Relaxed structures from a DFT study of the reaction O-AlMe(OiPr)* + O3 → O-AlMe(OCMe2-OOOH)* (oxidant's insertion; following O-H* + AlMe2(OiPr) → O-AlMe(OiPr)* + CH4; the grafted Al is bonded to one O and one OH of the surface) on α-cristobalite SiO2(101) with 4.9 single silanols per nm²

They can include metastable forms and reference structures, such as a clean host or a free molecule. Learned potentials proposed many of the starting structures, and made any amorphous part.

A slab (AlC4H25O68Si32), relaxed in r2SCAN+rVV10 with the first 40 atoms held:
130
Lattice="12.8567 0 0 -2.0524 12.6918 0 0 0 27.5" pbc="T T F"
H 7.08 2.814 6
H 3.353 5.987 6
H -0.375 9.16 6
H 8.755 12.333 6
H 1.73 0.184 6.474
H 10.859 3.357 6.474
H 7.132 6.53 6.474
H 3.405 9.703 6.474
O 5.86 1.102 7.332
O 2.133 4.275 7.332
O 11.262 7.448 7.332
O 7.535 10.621 7.332
Si 6.589 2.542 7.355
Si 2.862 5.715 7.355
Si -0.866 8.888 7.355
Si 8.264 12.061 7.355
Si 2.254 0.294 7.843
O 9.266 0.518 7.774
Si 11.383 3.467 7.843
O 5.539 3.691 7.774
Si 7.656 6.64 7.843
O 1.812 6.864 7.774
Si 3.929 9.813 7.843
O 10.942 10.037 7.774
O 0 2.816 7.898
O 9.129 5.989 7.898
O 5.402 9.162 7.898
O 1.675 12.335 7.898
Si 5.232 0.017 8.345
O 2.383 1.84 8.29
Si 1.505 3.19 8.345
O 11.512 5.013 8.29
Si 10.634 6.363 8.345
O 7.785 8.186 8.29
Si 6.907 9.536 8.345
O 4.058 11.358 8.29
O 7.806 2.577 8.414
O 4.078 5.75 8.414
O 0.351 8.923 8.414
O 9.48 12.096 8.414
Si 9.107 1.72 8.852
O 10.407 2.676 8.865
Si 5.378 4.891 8.852
O 6.678 5.85 8.863
Si 1.65 8.063 8.851
O 2.953 9.019 8.863
Si 10.784 11.237 8.857
O -0.778 12.2 8.861
O 5.225 0.692 9.806
O 1.525 3.839 9.82
O 10.643 7.01 9.823
O 6.901 10.177 9.829
O 5.2 4.302 10.345
O 1.452 7.462 10.336
O 8.931 1.148 10.358
O 10.634 10.656 10.359
Si 4.522 0.469 11.237
O 0.032 2.222 11.246
O 1.702 11.741 11.223
Si 0.838 3.627 11.258
O 9.149 5.4 11.257
Si 9.963 6.802 11.265
O 5.448 8.563 11.308
Si 6.245 9.966 11.285
O 3.531 1.69 11.585
O -0.17 4.851 11.567
O 8.968 8.031 11.594
O 5.229 11.189 11.614
Si 9.407 1.4 11.887
Si 5.654 4.543 11.882
Si 1.925 7.714 11.866
Si -1.755 10.901 11.897
O 3.386 7.081 12.127
O 10.863 0.786 12.183
O 9.512 2.969 12.232
O 7.121 3.931 12.171
O 5.78 6.116 12.211
O 2.061 9.286 12.171
O -0.292 10.311 12.216
O -1.665 12.479 12.219
O 5.722 0.507 12.33
Si 12.421 1.16 12.384
O 1.981 3.646 12.401
Si 8.664 4.336 12.385
O 11.119 6.81 12.398
Si 4.924 7.472 12.397
O 7.42 10.019 12.396
Si 1.277 10.685 12.4
Si -0.403 5.956 12.731
Si 8.745 9.154 12.744
Si 4.994 12.37 12.679
O 8.331 0.632 12.841
Si 3.311 2.793 12.762
O 4.59 3.786 12.834
O 0.858 6.962 12.829
O 10.019 10.143 12.837
O 1.703 11.318 13.796
O -0.169 1.814 13.852
O 8.91 4.988 13.859
O 5.1 8.064 13.897
O -0.747 5.212 14.141
H 0.75 1.773 14.158
O 2.976 2.095 14.179
H 9.826 4.966 14.171
H 6.005 8.191 14.207
O 8.396 8.442 14.168
O 4.633 11.686 14.16
H -0.328 4.361 14.307
H 8.783 7.577 14.341
H 3.653 1.513 14.604
H 5.282 11.879 14.894
Al 2.898 11.596 15.012
O 4.842 0.609 15.454
H 6.248 2.794 15.453
H 4.606 3.235 15.926
H 3.392 9.294 15.955
O 6.111 12.48 16.112
C 5.519 2.742 16.26
C 3.096 10.251 16.394
O 7.594 1.007 16.637
C 5.206 1.297 16.596
H 2.157 10.076 16.927
H 6.395 12.017 16.914
H 5.906 3.266 17.134
H 3.843 10.512 17.149
O 6.359 0.68 17.277
H 3.204 1.506 17.283
C 4.151 1.146 17.684
H 4.043 0.095 17.952
H 4.408 1.721 18.573
